Relaxed surfaces of ZrSn2 (P6222)

Miller indices refer to the conventional cell with roughly a = 5.5 Å, c = 7.7 Å. A slab's termination, or an adsorbate's site, needn't be the most stable one. Unless it was free, the lattice is the bulk crystal's, which may come from another functional.

A (11-21) slab (24 Sn and 12 Zr atoms), relaxed in r2SCAN:
36
Lattice="9.478 0 0 4.6092 8.2817 0 0 0 23.7046" pbc="T T F"
Sn 7.407 5.419 7.438
Sn 5.661 8.136 7.594
Zr 9.109 2.602 7.756
Sn 3.955 5.705 7.813
Sn 6.952 0.556 7.902
Zr 5.56 3.197 8.029
Sn 2.652 2.351 8.279
Sn 10.354 5.159 8.35
Zr 8.772 7.906 8.455
Sn 9.112 0.693 10.147
Sn 7.526 3.573 10.154
Zr 5.911 6.284 10.163
Zr 11.657 6.835 10.368
Sn 3.802 4.128 10.464
Sn 5.504 1.33 10.55
Zr 10.419 3.304 10.893
Sn 2.59 0.629 10.954
Sn 8.81 6.12 10.995
Sn 5.818 4.362 12.71
Zr 7.497 1.586 12.812
Sn 4.163 7.126 12.751
Sn 11.611 4.921 13.154
Sn 9.994 7.769 13.241
Zr 3.809 2.221 13.336
Zr 7.085 6.974 13.542
Sn 0.936 1.458 13.558
Sn 8.668 4.245 13.551
Zr 4.276 5.263 15.25
Sn 5.907 2.545 15.355
Sn 12.107 7.91 15.426
Zr 9.953 5.78 15.676
Sn 2.106 3.279 15.803
Sn 3.933 0.12 15.891
Zr 8.747 2.389 15.948
Sn 5.588 8.093 16.11
Sn 7.113 5.246 16.266

A (10-11) slab (18 Sn and 9 Zr atoms), relaxed in r2SCAN:
27
Lattice="5.5465 0 0 2.7733 9.0631 0 0 0 27.2152" pbc="T T F"
Sn 4.146 7.537 7.646
Sn 5.577 4.893 8.165
Sn 3.979 1.692 8.844
Zr 6.977 7.803 8.931
Zr 2.804 4.445 9.489
Zr 1.328 0.841 10.171
Sn 4.232 6.908 10.395
Sn 5.568 3.447 10.813
Sn 4.181 0.072 11.563
Sn 6.936 6.1 11.583
Sn 2.766 2.643 12.171
Zr 4.174 5.218 12.905
Sn 4.181 8.311 12.968
Zr 5.519 1.799 13.607
Sn 1.408 4.349 14.247
Zr 6.947 7.442 14.311
Sn 2.767 0.953 15.043
Sn 4.163 6.561 15.633
Sn 4.181 3.525 15.652
Sn 5.568 0.151 16.401
Sn 7.006 5.751 16.819
Zr 1.327 2.756 17.044
Zr 5.58 8.215 17.726
Zr 4.207 4.857 18.285
Sn 3.979 1.907 18.373
Sn 2.807 7.772 19.05
Sn 6.922 5.13 19.57

A (10-10) slab (36 Sn and 18 Zr atoms), relaxed in r2SCAN:
54
Lattice="5.5465 0 0 0 15.3711 0 0 0 29.4103" pbc="T T F"
Zr 2.773 5.124 7.943
Sn 3.951 2.485 8.219
Sn 1.596 7.763 8.219
Sn 3.798 10.303 8.527
Sn 1.748 15.316 8.527
Sn 0 5.124 9.026
Sn 0 12.809 9.029
Zr 4.371 0.028 9.905
Zr 1.331 2.645 9.921
Zr 4.216 7.602 9.921
Zr 1.175 10.219 9.905
Sn 2.773 12.809 10.63
Sn 2.773 5.124 10.887
Sn 4.185 2.58 11.428
Sn 1.362 7.668 11.428
Sn 1.449 0.046 11.509
Sn 4.097 10.201 11.509
Zr 0 12.809 12.195
Zr 0 5.124 12.301
Sn 4.19 0.012 13.078
Sn 1.398 2.592 13.114
Sn 4.149 7.655 13.114
Sn 1.357 10.235 13.078
Sn 2.773 12.809 13.874
Sn 2.773 5.124 14.013
Zr 1.414 0.013 14.667
Zr 4.188 2.548 14.743
Zr 1.359 7.699 14.743
Zr 4.132 10.234 14.667
Sn 0 12.809 15.397
Sn 0 5.124 15.537
Sn 1.417 2.55 16.333
Sn 4.13 7.698 16.333
Sn 1.375 10.278 16.297
Sn 4.171 15.341 16.297
Zr 2.773 12.809 17.109
Zr 2.773 5.124 17.215
Sn 4.222 2.516 17.901
Sn 1.324 7.732 17.901
Sn 4.135 10.265 17.983
Sn 1.412 15.353 17.983
Sn 0 12.809 18.523
Sn 0 5.124 18.78
Zr 1.598 2.534 19.506
Zr 3.949 7.713 19.506
Zr 1.442 10.331 19.489
Zr 4.104 15.288 19.489
Sn 2.773 5.124 20.382
Sn 2.773 12.809 20.384
Sn 4.522 2.617 20.883
Sn 1.025 7.63 20.883
Sn 1.178 0.077 21.192
Sn 4.369 10.17 21.192
Zr 0 12.809 21.468

A (0001) slab (12 Sn and 6 Zr atoms), relaxed in r2SCAN:
18
Lattice="5.5465 0 0 -2.7733 4.8034 0 0 0 27.8092" pbc="T T F"
Sn 4.142 0.868 7.413
Sn -1.369 3.935 7.413
Zr 1.387 2.402 7.594
Sn 1.387 0.786 10.034
Sn 1.386 4.017 10.034
Zr -1.387 2.402 10.08
Zr 2.773 0 12.602
Sn 0.01 1.61 12.626
Sn 2.763 3.194 12.626
Sn 4.147 0.796 15.184
Zr 1.387 2.402 15.207
Sn -1.374 4.007 15.184
Zr -1.387 2.402 17.729
Sn 1.375 0.808 17.775
Sn 1.399 3.995 17.775
Zr 2.773 0 20.215
Sn -0.05 1.65 20.396
Sn 2.823 3.153 20.396

A (11-20) slab (48 Sn and 24 Zr atoms), relaxed in r2SCAN:
72
Lattice="7.6855 0 0 0 19.2138 0 0 0 26.0931" pbc="T T F"
Zr 0 0 7.725
Sn 7.579 2.923 7.66
Sn 0.107 16.29 7.66
Sn 5.079 0.82 8.731
Sn 2.607 18.394 8.731
Sn 2.331 5.791 8.778
Sn 5.355 13.423 8.778
Sn 4.975 4.059 8.915
Sn 2.424 8.999 8.894
Sn 5.261 10.215 8.894
Sn 2.711 15.155 8.915
Zr 2.513 2.384 9.075
Zr 4.878 7.187 9.072
Zr 2.807 12.026 9.072
Zr 5.173 16.83 9.075
Sn 7.648 7.772 10.031
Sn 0.037 11.442 10.031
Zr 7.607 4.707 10.184
Zr 0.078 14.507 10.184
Sn 7.608 1.582 10.341
Sn 0.077 17.632 10.341
Zr 5.059 2.397 11.639
Sn 2.479 4.042 11.645
Zr 2.568 7.225 11.631
Zr 5.118 11.989 11.631
Sn 5.207 15.172 11.645
Zr 2.627 16.816 11.639
Sn 2.527 0.776 11.674
Sn 5.069 5.556 11.68
Sn 5.113 8.8 11.664
Sn 2.573 10.414 11.664
Sn 2.616 13.658 11.68
Sn 5.158 18.437 11.674
Zr 0 9.607 12.846
Sn 7.643 6.435 12.956
Sn 0.042 12.779 12.956
Sn 7.643 3.172 13.137
Sn 0.042 16.041 13.137
Zr 0 0 13.247
Sn 5.113 0.807 14.429
Sn 5.069 4.051 14.413
Sn 2.479 5.565 14.448
Sn 2.527 8.831 14.419
Sn 5.158 10.383 14.419
Sn 5.207 13.649 14.448
Sn 2.616 15.163 14.413
Sn 2.573 18.407 14.429
Zr 2.568 2.382 14.462
Zr 5.059 7.209 14.454
Zr 2.627 12.004 14.454
Zr 5.118 16.832 14.462
Sn 7.608 8.025 15.752
Sn 0.077 11.189 15.752
Zr 7.607 4.9 15.909
Zr 0.078 14.314 15.909
Sn 7.648 1.835 16.062
Sn 0.037 17.379 16.062
Zr 4.878 2.42 17.021
Zr 2.513 7.223 17.018
Zr 5.173 11.991 17.018
Zr 2.807 16.794 17.021
Sn 2.424 0.608 17.199
Sn 4.975 5.548 17.178
Sn 2.711 13.666 17.178
Sn 5.261 18.606 17.199
Sn 2.331 3.816 17.315
Sn 5.355 15.398 17.315
Sn 5.079 8.787 17.363
Sn 2.607 10.427 17.363
Sn 7.579 6.684 18.433
Zr 0 9.607 18.368
Sn 0.107 12.53 18.433

A (22-43) slab (54 Sn and 27 Zr atoms), relaxed in r2SCAN:
81
Lattice="9.6069 0 0 4.8034 17.4783 0 0 0 24.7642" pbc="T T F"
Sn 3.917 9.666 7.4
Sn 10.265 3.306 7.547
Sn 1.826 6.598 7.481
Sn 7.872 6.774 7.492
Sn 4.077 3.903 7.611
Zr 4.845 6.878 7.644
Sn 10.291 9.443 7.591
Zr 7.302 3.963 7.726
Zr 7.197 9.627 7.758
Sn 6.693 14.861 8.54
Sn 8.932 11.967 8.632
Sn 0.618 0.159 8.667
Sn 4.001 0.196 8.71
Sn 5.622 11.881 8.7
Sn 12.652 14.815 8.652
Zr 12.039 11.882 8.818
Zr 9.675 14.887 8.808
Zr 7.181 0.266 8.944
Zr 9.555 5.443 9.837
Zr 2.444 2.513 9.888
Sn 5.6 2.538 9.905
Sn 3.147 5.469 9.936
Sn 8.819 2.516 10
Sn 6.386 5.517 10.003
Sn 8.829 8.323 9.997
Zr 2.417 8.428 9.956
Sn 5.548 8.426 10.001
Zr 4.835 13.545 10.972
Zr 7.238 10.625 11.104
Sn 7.987 13.537 11.062
Zr 7.178 16.448 11.141
Sn 13.625 16.399 11.13
Sn 3.995 10.673 11.209
Sn 10.386 10.67 11.182
Sn 11.263 13.568 11.174
Sn 10.369 16.442 11.196
Sn 3.963 1.212 12.344
Zr 7.21 1.19 12.323
Sn 0.794 1.219 12.386
Sn 1.611 4.12 12.38
Zr 4.778 4.119 12.381
Sn 8.025 4.119 12.382
Sn 3.962 7.027 12.418
Zr 7.209 7.049 12.442
Sn 10.4 7.019 12.378
Sn 5.566 9.274 13.57
Sn 8.822 9.317 13.636
Zr 11.98 9.268 13.625
Sn 6.459 12.148 13.591
Sn 5.585 15.047 13.583
Sn 8.8 15.042 13.556
Sn 12.789 12.178 13.702
Zr 12.041 15.09 13.663
Zr 9.639 12.17 13.794
Sn 6.386 2.721 14.76
Sn 3.145 2.769 14.826
Sn 8.82 5.722 14.763
Zr 7.221 17.288 14.807
Sn 10.351 17.29 14.765
Sn 13.633 17.394 14.766
Zr 9.553 2.794 14.926
Zr 2.443 5.725 14.874
Sn 5.598 5.699 14.856
Zr 7.179 7.969 15.82
Zr 7.237 13.833 15.948
Zr 4.87 10.827 15.958
Sn 4 8.04 16.054
Sn 10.223 8.079 16.102
Sn 7.848 10.897 16.112
Sn 4.131 13.748 16.131
Sn 10.426 13.834 16.067
Sn 11.496 10.853 16.227
Zr 7.301 4.275 17.035
Zr 12.003 16.088 17.004
Zr 4.843 1.362 17.12
Sn 4.069 4.334 17.153
Sn 10.264 4.932 17.217
Sn 5.487 16.274 17.174
Sn 7.87 1.465 17.272
Sn 1.827 1.642 17.281
Sn 8.722 16.05 17.363

A (21-31) slab (36 Sn and 18 Zr atoms), relaxed in r2SCAN with the first 21 atoms held:
54
Lattice="9.478 0 0 1.3633 12.2271 0 0 0 25.8918" pbc="T T F"
Sn 7.495 6.237 11.034
Sn 3.801 6.919 11.325
Zr 8.764 8.961 11.324
Zr 9.121 3.537 11.619
Zr 5.421 4.226 11.913
Sn 0.909 6.262 11.918
Sn 1.269 0.838 12.203
Sn 7.041 1.534 12.501
Sn 2.532 3.57 12.497
Sn 4.249 10.373 12.801
Zr 4.155 0.87 13.091
Sn 10.033 11.055 13.092
Zr 5.875 7.673 13.386
Zr 2.175 8.362 13.68
Sn 7.141 10.398 13.685
Sn 7.501 4.974 13.97
Sn 3.795 5.67 14.268
Sn 8.764 7.706 14.264
Sn 9.118 2.282 14.568
Sn 5.423 2.964 14.859
Zr 0.909 5.006 14.858
Sn 5.798 10.293 7.768
Sn 2.286 10.57 7.845
Zr 7.419 7.629 8.343
Sn 8.789 10.19 8.411
Zr 3.871 8.165 8.491
Sn 8.843 4.865 8.739
Sn 0.932 7.491 8.825
Sn 5.3 5.578 8.916
Sn 1.165 2.24 9.1
Sn 7.086 2.528 9.548
Zr 2.472 4.861 9.617
Zr 4.209 11.658 9.957
Zr 8.833 0.05 10.075
Sn 4.073 2.173 10.172
Sn 5.869 9.008 10.515
Sn 2.162 9.58 10.716
Sn 7.199 11.686 10.659
Zr 2.679 11.812 15.155
Sn 2.493 2.336 15.3
Zr 6.991 0.337 15.498
Sn 4.259 9.028 15.7
Sn 9.898 9.969 16.049
Sn 5.545 11.836 16.162
Sn 5.903 6.264 16.447
Zr 7.1 9.074 16.415
Zr 7.536 3.597 16.847
Sn 2.346 6.875 16.808
Zr 3.716 4.26 17.094
Sn 8.863 6.669 17.101
Sn 9.215 0.892 17.431
Sn 0.851 3.868 17.806
Sn 5.372 1.892 17.928
Zr 2.524 1.341 18.057

A (11-21) slab (18 Sn and 9 Zr atoms), relaxed in RPBE:
27
Lattice="9.5966 0 0 4.6661 8.3858 0 0 0 21.1828" pbc="T T F"
Sn 7.449 5.508 7.538
Sn 5.856 8.244 7.667
Sn 7.076 0.525 7.876
Zr 9.208 2.692 7.923
Sn 4.083 5.815 7.937
Sn 2.699 2.48 8.122
Zr 5.647 3.194 8.1
Sn 10.521 5.329 8.322
Zr 8.9 8.04 8.404
Sn 9.147 0.668 10.237
Sn 7.524 3.587 10.339
Zr 5.966 6.31 10.417
Sn 5.557 1.228 10.591
Sn 3.855 4.122 10.591
Zr 11.839 6.866 10.591
Sn 2.539 0.657 10.844
Zr 10.514 3.342 10.766
Sn 8.967 6.205 10.946
Zr 7.576 1.619 12.778
Sn 4.226 7.27 12.861
Zr 3.795 2.105 13.083
Sn 5.852 4.334 13.06
Sn 11.863 4.746 13.246
Zr 7.169 7.136 13.259
Sn 10.1 7.945 13.307
Sn 8.878 4.378 13.516
Sn 10.493 1.656 13.645

A (11-21) slab with N added as an adsorbate (1 N, 18 Sn and 9 Zr atoms), relaxed in RPBE with the first 15 atoms held:
28
Lattice="9.5966 0 0 4.6661 8.3858 0 0 0 21.1828" pbc="T T F"
Sn 7.449 5.508 6.288
Sn 5.856 8.244 6.417
Sn 7.076 0.525 6.626
Zr 9.208 2.692 6.673
Sn 4.083 5.815 6.687
Sn 2.699 2.48 6.872
Zr 5.647 3.194 6.85
Sn 10.521 5.329 7.072
Zr 8.9 8.04 7.154
Sn 9.147 0.668 8.987
Sn 7.524 3.587 9.089
Zr 5.966 6.31 9.167
Sn 5.557 1.228 9.341
Sn 3.855 4.122 9.341
Zr 11.839 6.866 9.341
Zr 10.503 3.367 9.52
Sn 2.549 0.694 9.638
Sn 8.985 6.246 9.747
Zr 7.553 1.64 11.522
Sn 4.296 7.36 11.598
Sn 5.842 4.304 11.805
Zr 3.809 1.929 12.059
Sn 11.898 4.777 12.054
Zr 7.294 7.213 12.121
Sn 8.852 4.408 12.309
Sn 10.49 7.738 12.372
Sn 10.395 1.817 12.454
N 3.786 0.188 13.027

A (11-21) slab with N added as an adsorbate (1 N, 18 Sn and 9 Zr atoms), relaxed in RPBE with the first 15 atoms held:
28
Lattice="9.5966 0 0 4.6661 8.3858 0 0 0 21.1828" pbc="T T F"
Sn 7.449 5.508 6.288
Sn 5.856 8.244 6.417
Sn 7.076 0.525 6.626
Zr 9.208 2.692 6.673
Sn 4.083 5.815 6.687
Sn 2.699 2.48 6.872
Zr 5.647 3.194 6.85
Sn 10.521 5.329 7.072
Zr 8.9 8.04 7.154
Sn 9.147 0.668 8.987
Sn 7.524 3.587 9.089
Zr 5.966 6.31 9.167
Sn 5.557 1.228 9.341
Sn 3.855 4.122 9.341
Zr 11.839 6.866 9.341
Sn 2.565 0.637 9.61
Zr 10.501 3.34 9.591
Sn 8.964 6.199 9.68
Zr 7.577 1.665 11.521
Sn 4.277 7.285 11.606
Sn 5.875 4.309 11.833
Zr 3.729 1.966 11.992
Sn 10.281 7.859 11.992
Sn 11.941 4.773 12.078
Zr 7.259 7.299 12.188
Sn 8.898 4.589 12.335
Sn 10.301 1.839 12.585
N 2.57 0.74 13.097
